Relaxed surfaces of In2MgSe4 (Imma)

Miller indices refer to the conventional cell with roughly a = 7.9 Å, b = 7.9 Å, c = 11.2 Å. A slab's termination, or an adsorbate's site, needn't be the most stable one. Unless it was free, the lattice is the bulk crystal's, which may come from another functional.

A (110) slab (16 In, 8 Mg and 32 Se atoms), relaxed in r2SCAN+rVV10 with the first 26 atoms held:
56
Lattice="7.862 0 0 0.0782 15.7239 0 0 0 25.4856" pbc="T T F"
Se 7.831 0.092 11.22
Se 7.87 7.954 11.22
Mg 1.912 1.903 11.35
In 5.844 1.903 11.35
Se 7.843 3.755 11.286
Mg 1.952 9.765 11.35
In 5.883 9.765 11.35
Se 7.883 11.617 11.286
Se 3.844 0.051 11.413
Se 3.883 7.913 11.413
Se 3.856 3.714 11.479
Se 3.895 11.576 11.479
In 7.738 5.904 12.743
In 7.777 13.766 12.743
Se 2.046 1.913 14.006
Se 2.085 9.775 14.006
Se 5.709 1.907 14.073
Mg 3.867 3.848 14.136
In 3.886 7.779 14.136
Se 5.748 9.769 14.073
Mg 3.906 11.71 14.136
In 3.926 15.641 14.136
Se 2.025 5.788 14.199
Se 2.064 13.65 14.199
Se 5.687 5.783 14.266
Se 5.727 13.644 14.266
In 3.902 10.874 6.827
Se 7.838 2.062 7.689
Se 5.962 5.934 8.117
Se 1.993 5.979 8.142
Se 5.827 13.492 8.085
Se 1.759 13.755 8.193
Se 1.819 9.816 8.543
Se 5.666 1.672 8.614
Mg 7.872 7.877 8.621
Se 5.964 9.735 8.589
In 7.832 11.706 8.652
Mg 7.529 15.298 8.745
In 0.063 4.425 8.777
In 3.992 5.791 9.837
In 3.833 13.609 9.804
In 7.839 1.781 15.66
In 0.164 9.376 15.673
In 1.619 5.352 16.779
Mg 5.858 5.777 16.846
Mg 5.79 13.792 16.829
In 2.049 14.272 16.764
Se 3.975 0.112 16.856
Se 3.831 4.142 16.975
Se 4.008 7.768 16.969
In 5.039 10.036 17.055
Se 3.696 12.211 17.236
Se 7.551 3.703 17.35
Se 0.087 7.413 17.385
Se 7.281 11.253 17.361
Se 7.757 15.447 17.408

A (011) slab (16 In, 8 Mg and 32 Se atoms), relaxed in r2SCAN+rVV10 with the first 22 atoms held:
56
Lattice="7.862 0 0 -0.1228 13.6876 0 0 0 27.1437" pbc="T T F"
Se 3.888 2.268 11.842
Se 7.758 9.112 11.842
Se 0.013 2.087 11.921
Se 5.693 5.828 11.921
Se 3.883 8.931 11.921
Se 1.7 12.672 11.921
Se 2.03 5.771 11.955
Se 5.9 12.615 11.955
In 7.744 4.517 12.706
In 3.751 11.361 12.706
Mg 0.003 0.002 13.572
Mg 3.872 6.845 13.572
In 3.994 2.33 14.438
In 0.001 9.174 14.438
Se 6.044 1.019 15.223
Se 1.845 1.076 15.189
Se 3.862 4.76 15.223
Se 2.052 7.863 15.223
Se 5.714 7.92 15.189
Se 7.731 11.604 15.223
Se -0.013 4.579 15.302
Se 3.857 11.423 15.302
Mg 3.957 2.263 7.5
Se 7.742 7.233 8.513
Se 6.06 10.1 8.572
Se 1.694 10.188 8.575
Se 3.843 0.124 8.719
Se 2.011 3.231 8.694
Se 5.818 3.375 8.679
In 0.066 4.825 8.7
Se 7.794 0 8.828
Se 3.819 6.778 8.838
In 3.915 11.238 8.918
In 1.917 8.011 10.249
Mg 5.772 7.978 10.228
In -0.101 11.432 10.245
Mg 1.855 1.054 10.315
In 5.928 1.071 10.356
In 3.879 4.625 10.37
In -0.004 2.222 16.774
Mg 2.02 5.793 16.828
In 5.809 5.776 16.787
In 3.854 9.103 16.898
In 1.835 12.524 16.895
Mg 5.842 12.557 16.916
In 7.7 9.297 18.226
Se 0.056 0.069 18.306
Se 3.943 6.847 18.316
In 3.81 2.022 18.444
Se 0.033 6.723 18.425
Se 5.919 3.472 18.464
Se 1.864 3.616 18.45
Se 2.058 10.347 18.569
Se 5.554 10.435 18.572
Se 3.872 13.301 18.631
Mg 7.78 4.584 19.644

A (110) slab (24 In, 12 Mg and 48 Se atoms), relaxed in r2SCAN+rVV10 with the first 30 atoms held:
84
Lattice="7.862 0 0 0.0782 15.7239 0 0 0 31.0584" pbc="T T F"
In 7.738 5.904 12.743
In 7.777 13.766 12.743
Se 2.046 1.913 14.006
Se 2.085 9.775 14.006
Se 5.709 1.907 14.073
Mg 3.867 3.848 14.136
In 3.886 7.779 14.136
Se 5.748 9.769 14.073
Mg 3.906 11.71 14.136
In 3.926 15.641 14.136
Se 2.025 5.788 14.199
Se 2.064 13.65 14.199
Se 5.687 5.783 14.266
Se 5.727 13.644 14.266
In 7.858 1.791 15.529
In 7.897 9.653 15.529
Se 3.877 3.981 16.792
Se 3.916 11.843 16.792
In 1.89 5.792 16.922
Mg 5.821 5.792 16.922
Se 3.89 7.644 16.859
In 1.929 13.654 16.922
Mg 5.86 13.654 16.922
Se 3.929 15.506 16.859
Se 7.752 3.941 16.986
Se 7.791 11.803 16.986
Se 7.765 7.603 17.052
Se 7.804 15.465 17.052
In 3.746 1.931 18.316
In 3.785 9.793 18.316
In 3.896 10.895 6.781
Se 0.074 2.057 7.656
Se 5.864 13.479 8.038
Se 6.027 5.892 8.053
Se 2.005 5.976 8.054
Se 1.758 13.727 8.115
Se 5.72 1.656 8.455
Se 5.99 9.721 8.502
Se 1.809 9.811 8.489
Mg 7.891 7.837 8.61
In 7.844 11.722 8.714
Mg 7.57 15.296 8.704
In 0.127 4.403 8.793
In 4.021 5.812 9.715
In 3.838 13.577 9.701
Se 7.832 0.09 11.197
In 5.775 1.88 11.165
Se 7.86 7.927 11.214
In 5.793 9.738 11.187
Mg 1.974 9.762 11.182
Se 3.799 0.005 11.289
Se 3.817 3.729 11.316
Se 7.855 3.707 11.294
Mg 1.911 1.855 11.426
Se 3.859 7.857 11.366
Se 3.86 11.624 11.422
Se 7.845 11.593 11.362
Se 5.898 1.85 19.735
Se 1.838 5.836 19.683
Se 5.875 5.792 19.684
Se 5.943 9.676 19.725
Se 6.068 13.659 19.684
Se 1.714 1.803 19.832
In 7.839 3.925 19.832
Se 1.766 9.627 19.842
In 7.87 11.64 19.847
Se 1.913 13.638 19.824
Mg 7.809 15.664 19.803
Mg 7.767 7.677 19.988
In 3.871 5.632 21.371
In 4.181 13.296 21.382
In 5.877 2.401 22.303
In 5.525 9.25 22.314
Mg 1.793 1.88 22.411
Mg 1.939 9.669 22.44
Se 0.044 3.938 22.522
Se 7.739 8.047 22.64
Se 0.089 11.625 22.645
In 1.151 13.893 22.611
Se 7.523 0.318 22.72
Se 3.617 7.611 22.998
Se 4.04 11.293 23.025
Se 3.738 3.546 23.055
Se 3.359 15.15 23.062
